Relaxed surfaces of Ge2As2S7 (P21/c)

Miller indices refer to the conventional cell with roughly a = 11.4 Å, b = 6.8 Å, c = 17.6 Å, beta = 91.0°. A slab's termination, or an adsorbate's site, needn't be the most stable one. Unless it was free, the lattice is the bulk crystal's, which may come from another functional.

A (100) slab (8 As, 8 Ge and 28 S atoms), relaxed in r2SCAN:
44
Lattice="6.7705 0 0 0 17.4312 0 0 0 23.1972" pbc="T T F"
S 2.477 1.585 6.94
S 0.908 10.3 6.94
S 5.851 1.706 6.953
S 4.305 10.422 6.953
Ge 0.792 1.998 8.348
Ge 2.593 10.714 8.348
Ge 4.166 1.312 8.37
Ge 5.989 10.028 8.37
As 3.117 4.413 8.768
As 3.659 7.623 8.786
As 0.268 13.129 8.768
As 6.497 16.339 8.786
S 0.9 4.039 9.2
S 2.485 12.754 9.2
S 5.853 8.017 9.286
S 4.302 16.732 9.286
S 0.734 0.535 10.02
S 4.058 2.778 10.034
S 2.651 9.251 10.02
S 6.098 11.494 10.034
S 3.383 6.011 10.34
S 0.003 14.726 10.34
S 6.768 2.705 12.857
S 3.388 11.42 12.857
S 0.673 5.938 13.164
S 4.119 8.18 13.177
S 2.713 14.653 13.164
S 6.036 16.896 13.177
S 2.468 0.699 13.911
S 0.917 9.415 13.911
S 4.286 4.677 13.997
S 5.87 13.393 13.997
As 0.273 1.093 14.411
As 6.502 4.302 14.429
As 3.112 9.808 14.411
As 3.654 13.018 14.429
Ge 4.177 6.717 14.849
Ge 0.781 7.403 14.827
Ge 5.979 15.433 14.849
Ge 2.604 16.119 14.827
S 2.465 7.009 16.244
S 0.92 15.725 16.244
S 5.863 7.131 16.258
S 4.293 15.846 16.258

A (100) slab (8 As, 8 Ge and 28 S atoms), relaxed in r2SCAN:
44
Lattice="6.7705 0 0 0 17.4312 0 0 0 22.0677" pbc="T T F"
S 6.763 1.731 6.95
S 3.393 10.446 6.95
S 0.576 5.002 7.214
S 3.993 7.178 7.226
S 2.81 13.718 7.214
S 6.162 15.894 7.226
S 0.843 8.486 7.995
S 2.542 17.202 7.995
S 4.239 3.671 8.095
S 5.917 12.386 8.095
As 0.331 0.109 8.489
As 6.471 3.346 8.502
As 3.054 8.825 8.489
As 3.685 12.062 8.502
Ge 4.088 5.725 8.903
Ge 0.684 6.465 8.881
Ge 6.068 14.441 8.903
Ge 2.701 15.18 8.881
S 2.36 6.003 10.291
S 5.761 6.197 10.314
S 1.025 14.719 10.291
S 4.395 14.913 10.314
S 2.376 1.552 11.754
S 5.746 1.746 11.777
S 1.009 10.268 11.754
S 4.41 10.461 11.777
Ge 4.069 1.284 13.187
Ge 0.703 2.024 13.165
Ge 6.086 10 13.187
Ge 2.682 10.739 13.165
As 3.086 4.403 13.566
As 3.717 7.64 13.579
As 0.299 13.118 13.566
As 6.439 16.355 13.579
S 0.853 4.078 13.973
S 2.532 12.794 13.973
S 5.927 7.978 14.073
S 4.228 16.694 14.073
S 0.608 0.571 14.842
S 2.777 9.287 14.842
S 3.961 2.747 14.853
S 6.195 11.462 14.853
S 3.377 6.018 15.117
S 0.008 14.734 15.117
